Relaxed surfaces of TaC (Fm-3m)

Miller indices refer to the conventional cell with roughly a = 4.5 Å. A slab's termination, or an adsorbate's site, needn't be the most stable one. Unless it was free, the lattice is the bulk crystal's, which may come from another functional.

A (100) slab with F added as an adsorbate (C16FTa16), relaxed in RPBE with the first 16 atoms held:
33
Lattice="6.3569 0 0 0 6.3569 0 0 0 21.6425" pbc="T T F"
C 1.589 1.589 6.142
C 4.768 1.589 6.142
C 1.589 4.768 6.142
C 4.768 4.768 6.142
Ta 0 0 6.343
Ta 3.178 0 6.343
Ta 0 3.178 6.343
Ta 3.178 3.178 6.343
C 0 0 8.4
C 3.178 0 8.4
C 0 3.178 8.4
C 3.178 3.178 8.4
Ta 1.589 1.589 8.525
Ta 4.768 1.589 8.525
Ta 1.589 4.768 8.525
Ta 4.768 4.768 8.525
Ta 0.048 0.048 10.632
Ta 3.131 0.048 10.633
Ta 0.048 3.131 10.633
Ta 3.131 3.131 10.634
C 4.768 1.59 10.741
C 1.59 4.768 10.741
C 4.768 4.768 10.725
C 1.589 1.589 10.779
Ta 4.767 1.591 12.806
Ta 1.591 4.767 12.806
Ta 4.769 4.769 12.758
C 3.189 3.189 12.972
C 6.347 3.189 12.972
C 3.189 6.347 12.972
C 6.347 6.347 12.972
Ta 1.59 1.59 13.104
F 1.588 1.588 15.03
